Relaxed structures: BaAu2In

In BaAu2In, one Ba atom in 8 was replaced by Sr or La. All runs used one cell of 32 atoms, in which the atoms and the lattice relaxed.

Sr substituting for Ba in BaAu2In (R-3m), 1 in 8, relaxed in r2SCAN:
{"group": "R-3m", "cell": {"a": 9.574, "c": 33.334}, "sites": [["Au", "6c", 0, 0, 0.0998], ["Au", "6c", 0, 0, 0.3983], ["Au", "18h", 0.0008, 0.5004, 0.8981], ["Au", "18h", 0.0022, 0.5011, 0.6033], ["Ba", "3b", 0, 0, 0.5], ["Ba", "9d", 0, 0.5, 0.5], ["Ba", "9e", 0, 0.5, 0], ["In", "6c", 0, 0, 0.2511], ["In", "18h", 0.0005, 0.5003, 0.7494], ["Sr", "3a", 0, 0, 0]]}

La substituting for Ba in BaAu2In (R-3m), 1 in 8, relaxed in r2SCAN:
{"group": "R-3m", "cell": {"a": 9.554, "c": 33.174}, "sites": [["Au", "6c", 0, 0, 0.1013], ["Au", "6c", 0, 0, 0.3988], ["Au", "18h", 0.003, 0.5015, 0.8981], ["Au", "18h", 0.0078, 0.5039, 0.6064], ["Ba", "3b", 0, 0, 0.5], ["Ba", "9d", 0, 0.5, 0.5], ["Ba", "9e", 0, 0.5, 0], ["In", "6c", 0, 0, 0.2511], ["In", "18h", 0, 0.5, 0.251], ["La", "3a", 0, 0, 0]]}
